Relaxed structures: amorphous Si30S36Te34

A learned potential made each cell by melting and quenching, and DFT then relaxed it at 0 K.

A cell of the glass, with its volume free (36 S, 30 Si and 34 Te atoms), relaxed in r2SCAN+rVV10:
100
Lattice="14.7333 0 0 0 14.7333 0 0 0 14.7333" pbc="T T T"
Si 9.424 2.655 0.003
S 5.171 7.627 0.08
S 6.207 12.453 0.343
S 9.958 4.418 1.113
S 9.495 11.871 1.236
Si 0.62 0.614 1.337
S 5.043 4.371 1.538
Te 12.577 6.892 1.543
Si 1.738 7.051 1.501
Te 14.612 8.744 1.462
S 8.428 1.607 1.596
S 1.298 4.976 1.604
Si 5.138 6.493 1.832
Si 12.726 12.882 1.904
Te 2.886 1.47 1.984
Te 0.513 12.931 1.967
Te 13.365 1.982 2.13
Si 8.69 3.507 2.561
S 7.018 6.674 2.784
Si 6.652 4.536 2.918
Te 11.848 10.75 2.949
Te 4.704 9.991 3.439
Te 3.315 7.243 3.51
Te 12.015 14.729 3.485
Te 13.129 5.585 3.856
Te 8.982 13.447 4.188
Te 7.224 11.161 4.433
S 9.518 3.65 4.536
Te 2.853 11.517 4.7
S 6.021 3.845 4.84
Te 13.799 10.621 4.859
Te 5.792 0.036 5.165
Si 7.88 4.469 5.714
Te 11.709 7.062 5.679
Te 0.867 3.63 5.797
Te 7.732 6.956 6.073
S 0.756 8.021 6.274
S 10.131 10.378 6.287
Te 3.343 0.35 6.365
Si 9.707 12.497 6.416
Si 6.425 12.646 6.389
Te 14.287 1.383 6.605
Si 12.175 10.78 6.801
Si 3.365 10.918 7.111
Si 13.572 7.752 7.24
Te 11.791 2.375 7.252
S 3.405 5.798 7.341
S 3.958 8.865 7.316
Te 11.881 13.236 7.421
S 8.213 3.828 7.722
Si 2.285 7.589 7.72
Si 2.286 4.027 7.838
S 8.095 12.875 7.753
S 5.142 11.857 7.883
Te 1.203 11.718 8.09
Te 4.033 2.235 8.235
Si 8.327 5.92 8.266
S 12.849 9.456 8.359
S 13.616 6.027 8.474
S 10.215 6.569 9.012
Si 11.621 1.785 9.724
S 1.672 7.847 9.746
S 7.104 6.498 9.915
Te 1.239 3.901 10.123
Si 0.296 6.238 10.058
Te 9.539 0.475 10.311
Te 8.912 9.98 10.412
Si 8.941 7.473 10.467
S 3.7 10.68 10.516
Si 2.091 12.045 10.472
S 2.504 14.177 10.461
Te 13.026 12.77 10.563
Te 13.707 0.755 10.683
S 11.151 3.568 10.869
S 5.778 13.527 11.708
Si 9.963 2.229 12.047
Te 0.203 11.495 12.092
Si 3.867 14.384 12.092
Te 13.968 6.8 12.29
Si 4.682 9.982 12.385
S 9.568 7.118 12.486
Te 4.175 2.107 12.569
Si 9.449 9.238 12.736
S 9.116 12.62 12.881
S 8.271 3.13 12.999
S 2.855 5.706 13.127
Te 14.005 4.195 13.152
Si 5.039 12.173 13.241
S 11.321 9.967 13.52
S 11.004 1.588 13.824
Te 2.491 9.781 13.824
S 3.237 13.249 13.773
S 0.672 1.007 13.942
S 7.815 9.537 14.082
Si 10.672 11.904 14.177
Si 2.408 2.226 14.335
Si 1.554 4.423 14.257
Si 3.067 7.437 14.375
Si 8.015 11.62 14.451
S 12.405 13.071 14.496

A cell of the glass, with its volume free (36 S, 30 Si and 34 Te atoms), relaxed in r2SCAN+rVV10:
100
Lattice="14.9021 0 0 0 14.9021 0 0 0 14.9021" pbc="T T T"
Si 4.623 0.974 0.247
S 2.652 4.721 0.204
Te 6.555 11.665 0.248
Si 4.747 4.624 0.583
Si 10.472 5.423 0.781
Te 2.272 10.852 0.963
Te 9.801 9.825 1.109
Te 5.511 6.911 1.357
S 3.994 14.174 1.402
Te 12.27 1.858 1.596
Te 14.897 12.553 1.621
S 9.199 3.989 1.727
Si 11.088 11.888 1.703
Te 9.671 13.972 1.894
Te 5.329 2.64 2.048
Te 12.127 6.816 2.11
Te 14.413 3.315 2.604
Te 2.762 7.598 2.621
Si 10.47 2.907 3.068
S 8.461 7.345 3.427
Si 8.985 9.431 3.441
Si 12.927 5.041 3.703
Te 6.816 10.754 3.71
Te 12.438 11.481 3.79
Te 0.478 8.808 3.867
S 9.098 1.641 4.11
Si 10.316 14.749 4.203
S 11.263 4.073 4.639
Te 1.872 0.168 4.694
Te 5.619 5.512 4.826
Si 3.723 7.193 4.911
Te 12.669 0.31 4.965
Te 10.863 9.573 5.126
Te 2.004 2.883 5.151
Si 7.365 7.281 5.253
S 13.659 5.739 5.591
Si 0.38 7.13 5.669
Si 6.282 9.328 5.681
S 9.638 13.47 5.781
S 2.236 6.053 5.965
S 4.188 8.975 6.033
Te 5.862 1.164 6.191
Si 11.512 13.881 6.77
Si 3.707 2.235 6.881
Te 2.661 12.119 7.026
Te 9.014 6.981 7.124
Si 1.758 14.45 7.139
S 7.231 10.422 7.266
S 14.894 8.208 7.495
S 12.466 12.077 7.47
S 4.442 3.917 8.011
S 11.566 2.276 8.069
Si 6.149 2.643 8.217
S 8.111 3.491 8.211
S 14.787 14.694 8.189
S 2.775 0.985 8.355
S 0.263 4.766 8.462
Si 7.944 8.814 8.507
Si 11.072 0.286 8.683
Si 0.656 6.802 8.965
Si 13.706 13.021 8.952
S 8.984 0.092 9.104
S 11.659 5.376 9.163
S 2.703 7.221 9.29
Te 5.739 8.57 9.595
S 9.619 9.665 9.575
Te 2.523 11.905 9.74
Si 8.462 2.045 9.766
Si 11.501 3.369 9.885
Si 13.628 5.094 9.916
Te 14.835 11.1 10.132
Te 6.123 1.657 10.547
Te 12.389 14.344 10.637
S 14.362 6.929 10.742
S 13.302 3.333 11.06
S 9.883 2.839 11.175
Si 3.182 6.336 11.188
Te 2.269 3.966 11.263
Te 5.709 6.34 11.265
S 9.154 6.558 11.357
Si 9.461 8.697 11.465
S 6.836 12.652 11.721
Te 11.617 8.697 12.732
S 7.806 9.325 12.659
S 3.645 13.073 12.948
Te 2.156 7.813 13.031
Te 10.163 12.612 12.95
Si 7.997 11.413 13.094
Si 10.311 6.579 13.162
Si 5.732 13.287 13.427
Si 3.34 3.552 13.45
S 5.436 4.04 13.53
S 11.393 4.856 13.797
S 6.307 0.396 13.949
S 2.982 1.496 13.857
Te 4.441 8.714 14.187
Te 12.586 12.13 14.589
S 0.827 14.015 14.718
S 9.002 6.739 14.853
Si 2.752 13.123 14.886

A cell of the glass, with its volume free (36 S, 30 Si and 34 Te atoms), relaxed in r2SCAN+rVV10:
100
Lattice="15.1386 0 0 0 15.1386 0 0 0 15.1386" pbc="T T T"
Si 1.821 0.007 0.181
S 6.768 0.468 0.548
Te 14.768 4.428 0.456
S 11.201 8.301 0.459
Te 10.214 13.837 0.708
S 7.551 8.713 0.841
Te 3.57 6.505 1.005
Si 9.279 7.441 0.969
Te 2.916 2.062 1.152
Te 1.651 13.143 1.692
Te 5.772 5.221 2.122
Te 10.109 1.069 2.153
Te 13.636 10.748 2.3
Si 11.748 9.096 2.368
Si 7.693 0.41 2.493
Te 0.091 2.837 2.782
S 9.335 6.68 2.963
S 10.043 10.179 3.094
S 7.406 13.685 3.507
S 12.534 7.637 3.721
S 6.552 1.69 3.754
Te 12.701 3.606 3.811
Si 8.985 8.55 3.943
Te 12.363 14.423 3.892
S 6.895 9.028 4.038
Si 14.021 9.121 4.208
Te 1.177 8.126 4.387
Te 4.869 5.788 4.597
Te 3.671 14.301 4.745
Si 6.107 14.925 4.666
Si 12.745 1.484 5.103
Te 3.413 3.481 5.075
Te 14.571 13.589 5.482
Te 0.038 1.159 5.781
S 9.427 8.367 6.005
Si 7.373 8.925 6.097
Te 0.18 6.467 6.343
Te 13.466 10.271 6.377
S 6.559 14.868 6.751
Te 11.348 5.562 6.944
Te 11.03 1.676 6.953
S 6.984 10.739 7.131
Si 4.454 14.764 7.104
Si 4.492 3.13 7.283
S 6.251 7.555 7.285
S 6.604 3.125 7.641
Si 14.199 8.266 7.761
S 3.566 1.332 8.016
Si 12.167 3.566 8.204
Si 6.322 9.276 8.528
S 0.819 12.624 8.525
S 4.281 13.106 8.464
Te 14.646 3.328 8.791
Te 12.187 7.276 8.903
Te 3.84 4.898 8.957
S 12.988 14.687 9.105
S 4.522 9.728 9.548
Si 6.089 3.927 9.575
Te 0.421 9.119 9.718
Si 2.528 13.292 9.662
Si 14.467 13.338 9.902
S 9.78 13.102 9.995
S 7.668 9.019 10.141
S 11.386 3.726 10.191
S 2.148 0.109 10.352
Te 7.974 5.323 10.403
Si 11.832 13.494 10.428
S 13.133 11.787 10.529
Te 1.069 6.676 10.754
Si 13.398 3.727 10.944
Si 5.942 9.791 11.144
S 2.876 11.974 11.348
Te 5.761 2.363 11.559
Si 0.527 14.492 11.563
S 6.432 11.789 11.723
Si 9.702 13.393 12.114
Te 14.095 5.803 12.283
S 13.198 2.097 12.363
Si 7.644 3.791 12.392
S 11.594 14.293 12.406
S 1.572 2.604 12.601
S 8.017 14.584 12.68
Si 15.086 1.245 12.822
S 8.998 7.732 12.914
Si 1.908 13.149 12.865
Te 9.553 2.354 13.146
Te 5.111 8.431 13.073
S 9.733 11.56 13.208
Si 7.624 11.188 13.396
Te 3.356 5.268 13.752
S 3.191 14.616 13.767
Si 7.446 8.884 13.858
Te 10.985 4.584 13.966
S 7.136 4.975 14.158
Si 8.972 6.044 14.285
Si 1.711 3.544 14.542
Te 1.088 11.543 14.617
S 14.911 0.426 14.796
Si 7.925 14.066 14.788
S 6.856 12.243 15.091

A cell of the glass, with its volume free (36 S, 30 Si and 34 Te atoms), relaxed in r2SCAN+rVV10:
100
Lattice="14.9827 0 0 0 14.9827 0 0 0 14.9827" pbc="T T T"
Te 5.643 2.96 0.002
Si 4.56 5.258 0.239
Si 1.929 14.004 0.349
Si 8.506 14.804 0.822
S 8.72 5.106 1.099
S 12.189 5.349 1.101
Te 10.105 8.641 1.268
Si 2.198 6.2 1.378
S 10.258 13.781 1.423
Te 13.779 1.305 1.469
Si 8.82 3.038 1.541
S 1.764 8.273 1.51
Si 14.746 7.48 1.728
S 0.377 5.42 2.105
Si 10.494 5.035 2.329
S 4.114 5.772 2.268
S 1.75 13.963 2.462
Te 4.703 10.383 2.569
S 5.296 14.134 2.597
Si 7.133 0.194 2.712
Te 6.51 2.686 2.67
Si 0.886 0.913 2.809
S 2.423 2.458 2.768
S 10.44 2.964 2.879
S 7.979 11.673 2.943
Si 9.605 13.044 3.357
Si 11.12 8.09 3.535
Si 6.014 12.301 3.525
Te 13.618 8.5 3.727
S 10.569 6.085 4.141
Te 6.781 6.996 4.251
Te 11.583 12.018 4.338
Si 5.162 8.916 4.596
Te 8.604 0.007 4.705
S 3.137 8.089 4.804
Si 2.357 2.352 4.895
Te 0.245 1.024 5.224
Te 10.099 9.521 5.361
S 4.09 1.403 5.792
Te 5.311 12.678 5.877
S 2.471 4.169 6.03
Te 11.565 2.781 6.095
Te 13.277 4.926 6.511
Te 8.278 7.402 6.501
Te 6.307 10.148 6.504
Si 2.692 8.377 6.844
Si 3.41 2.736 7.336
Te 0.364 7.526 7.327
Te 2.343 10.835 7.37
S 4.191 7.139 7.758
S 13.762 11.1 8.377
S 7.367 0.949 8.513
Si 11.193 2.977 8.525
Si 0.427 9.745 8.535
Te 1.739 1.346 8.616
S 4.907 3.618 8.578
S 9.332 3.909 9.162
Te 12.087 7.87 9.19
Te 13.269 4.129 9.306
S 10.83 1.034 9.385
S 10.507 11.409 9.552
Si 8.895 1.9 9.664
Si 4.479 7.63 9.792
Si 12.326 10.306 9.757
S 6.379 6.737 10.261
Te 4.67 10.021 10.424
Si 6.673 0.48 10.483
Si 4.203 2.913 10.488
Te 1.722 3.202 10.645
S 0.754 9.151 10.58
Te 6.789 12.992 10.85
S 4.629 0.855 10.932
Te 9.985 7.674 10.945
S 3.238 6.607 11.22
Si 2.357 10.328 11.332
S 2.11 12.452 11.367
S 8.077 1.632 11.612
Si 10.748 11.596 11.687
S 12.685 10.707 11.844
Si 5.184 6.019 11.863
Te 12.295 2.804 12.047
S 5.352 3.893 12.049
Te 13.833 0.454 12.22
Te 10.567 13.962 12.549
Te 10.546 5.904 12.942
Si 8.269 13.002 12.876
Te 8.843 10.543 12.99
Te 14.325 4.093 13.44
S 2.231 9.902 13.429
Si 2.05 12.013 13.459
Te 5.986 6.968 14.044
Si 14.814 1.72 14.18
Te 2.281 1.285 14.291
S 2.577 5.335 14.422
Te 13.87 8.075 14.421
S 0.342 12.898 14.389
S 7.125 13.85 14.474
S 3.597 12.852 14.668
S 9.058 1.71 14.892
Si 11.624 7.09 14.945

A cell of the glass, with its volume free (36 S, 30 Si and 34 Te atoms), relaxed in r2SCAN+rVV10:
100
Lattice="15.1187 0 0 0 15.1187 0 0 0 15.1187" pbc="T T T"
S 2.158 11.659 0.095
Te 11.799 6.859 0.248
S 8.274 8.261 0.198
S 7.015 11.689 0.348
S 12.911 13.4 0.303
Te 4.43 0.902 0.641
S 0.693 0.185 0.889
Si 6.656 7.148 1.057
Si 11.496 12.085 1.244
Si 7.25 9.781 1.289
S 5.352 8.812 1.508
Si 14.233 10.303 1.511
Te 11.909 2.003 1.715
Si 2.276 1.206 1.935
Si 0.964 11.748 1.896
Si 12.221 14.61 1.956
Te 8.79 4.227 2.227
Te 1.997 3.698 2.26
S 14.938 8.45 2.307
S 10.37 13.516 2.336
S 12.401 10.654 2.548
Te 5.951 2.061 2.645
Te 11.266 5.49 2.6
Si 0.666 13.983 2.589
Te 7.083 6.083 3.275
Te 8.716 9.957 3.339
S 2.129 10.887 3.487
Si 0.903 9.211 4.005
Te 13.674 14.138 3.972
Te 2.453 14.985 4.052
Te 3.957 3.297 4.185
S 6.88 13.457 4.493
Te 2.379 7.283 4.575
Si 7.675 11.52 4.967
S 13.862 6.152 5.249
Te 11.13 1.205 5.485
S 14.507 2.726 5.504
Te 10.844 3.958 5.517
Te 14.334 9.828 5.8
Si 13.249 4.319 6.149
S 6.201 10.425 6.114
S 9.365 12.178 6.142
Si 0.65 6.498 6.238
Si 7.967 13.78 6.323
S 3.55 12.835 6.757
Te 8.78 0.927 6.946
S 1.733 4.843 7.074
Si 0.221 3.338 7.392
Si 5.376 11.907 7.414
Te 0.391 8.418 7.868
S 6.762 13.422 8.058
S 13.63 4.293 8.257
Te 1.241 1.456 8.596
Si 3.113 12.545 8.838
S 11.426 7.268 8.95
S 4.597 11.013 9.203
Te 0.698 11.929 9.223
S 9.036 10.021 9.36
S 6.676 2.055 9.492
S 3.956 4.077 9.641
Te 10.076 3.724 9.7
Te 3.714 14.653 10.106
Si 10.355 8.581 10.236
Si 10.96 5.932 10.589
Te 10.613 13.525 10.592
Te 1.474 6.732 10.714
Si 5.526 3.331 10.823
Si 9.859 11.154 10.987
Te 0.732 2.57 11.113
Si 2.437 4.442 11.127
Si 6.685 0.945 11.278
S 11.573 9.958 11.361
S 9.452 7.148 11.525
Te 0.23 13.475 11.501
S 6.879 13.976 11.505
S 6.837 4.796 11.622
Te 13.064 5.639 11.92
Si 10.309 2.819 12.023
Te 5.271 8.134 12.166
S 2.062 10.01 12.182
Si 8.881 14.319 12.218
S 5.122 1.861 12.342
S 8.599 1.363 12.38
S 8.236 11.043 12.407
Si 2.765 8.008 12.488
Te 2.771 13.617 12.459
Te 12.266 1.384 12.62
Si 5.492 5.798 12.994
S 9.799 4.255 13.49
Te 3.377 4.509 13.456
Si 11.847 4.818 13.982
Si 1.338 9.948 14.191
Te 13.945 10.085 14.156
Si 8.799 11.861 14.302
S 9.198 13.952 14.272
Te 0.196 3.506 14.519
Si 12.954 2.85 14.64
Te 2.026 7.604 14.85
S 6.157 5.446 15.013
S 10.486 10.784 14.985

A cell of the glass, with its volume free (36 S, 30 Si and 34 Te atoms), relaxed in r2SCAN+rVV10:
100
Lattice="14.7275 0 0 0 14.7275 0 0 0 14.7275" pbc="T T T"
Te 7.767 4.186 0.345
S 14.655 7.216 0.48
S 2.327 9.437 0.502
Si 10.458 13.95 0.48
Te 7.989 14.375 0.519
Te 4.428 0.886 0.657
S 11.835 0.856 0.697
S 13.794 10.483 1.107
Si 2.74 11.466 1.087
Te 11.453 5.007 1.202
S 0.53 4.021 1.52
Si 0.527 8.978 1.544
Te 5.179 11.681 1.58
Te 0.64 0.474 1.687
Si 13.843 5.635 1.696
Te 5.417 4.26 1.759
S 10.432 10.643 1.89
Te 8.041 7.683 2.257
Si 10.558 12.714 2.431
Si 12.411 10.693 2.719
S 1.657 12.077 2.849
Te 5.525 6.89 2.922
Te 2.939 1.189 3.071
S 12.414 12.716 3.483
S 8.783 13.266 3.516
Si 0.784 4.518 3.555
S 1.018 8.683 3.617
S 13.884 5.865 3.816
S 2.683 5.466 3.939
Te 4.806 10.237 3.94
Si 2.265 10.431 4.034
Te 12.63 8.976 4.5
S 11.122 1.165 4.56
S 9.43 4.429 4.626
Si 9.541 14.526 5.04
S 4.679 2.868 5.33
Te 0.742 2.823 5.421
Te 10.009 9.393 5.388
S 8.041 1.255 5.499
Si 9.759 2.529 5.512
Si 2.938 4.089 5.534
Si 2.115 10.895 6.344
Te 5.982 13.3 6.285
Si 10.091 5.081 6.566
S 11.884 6.228 6.619
S 10.033 13.219 6.642
Te 1.912 13.396 6.598
Te 4.127 9.521 7.136
Si 10.507 7.752 7.226
S 10.443 3.168 7.438
Si 5.029 3.266 7.399
S 13.461 11.534 7.441
S 8.801 6.483 7.543
Si 8.121 13.21 7.63
Te 3.462 5.227 7.722
Te 13.265 0.511 7.761
S 7.052 3.705 7.789
Te 14.703 7.758 7.844
Si 0.406 10.21 7.79
Si 5.511 11.505 7.99
Si 14.646 13.162 8.2
S 4.729 1.605 8.695
Te 7.853 10.918 8.708
S 11.082 8.876 8.965
Te 1.002 3.546 9.226
Te 8.5 0.347 9.323
Si 6.728 2.154 9.263
Si 12.988 8.203 9.66
Te 4.167 12.506 9.861
Te 13.326 2.11 9.974
Si 0.607 10.651 10.087
Te 5.347 8.311 10.188
S 0.454 12.801 10.258
S 12.962 6.286 10.637
S 13.525 9.815 10.958
Si 4.046 10.3 11.05
S 2 9.752 11.43
Te 6.873 3.24 11.495
Te 1.443 4.901 11.534
S 9.425 6.132 11.465
Te 12.396 14.439 11.814
Si 11.458 6.268 12.149
Te 5.676 0.853 12.227
Te 1.723 0.91 12.314
Si 6.228 8.79 12.511
Te 7.957 14.067 12.483
S 8.266 9.438 12.552
S 10.311 2.881 12.939
Si 9.196 7.581 13.045
S 5 10.475 12.963
Te 3.014 3.222 13.12
S 13.521 3.065 13.311
Te 11.088 12.422 13.34
Si 11.957 1.58 13.425
S 11.266 8.016 13.381
Si 11.788 4.335 13.5
S 5.846 7.096 13.746
S 2.181 12.563 14.065
Si 2.232 14.658 14.561
Si 7.747 6.698 14.679
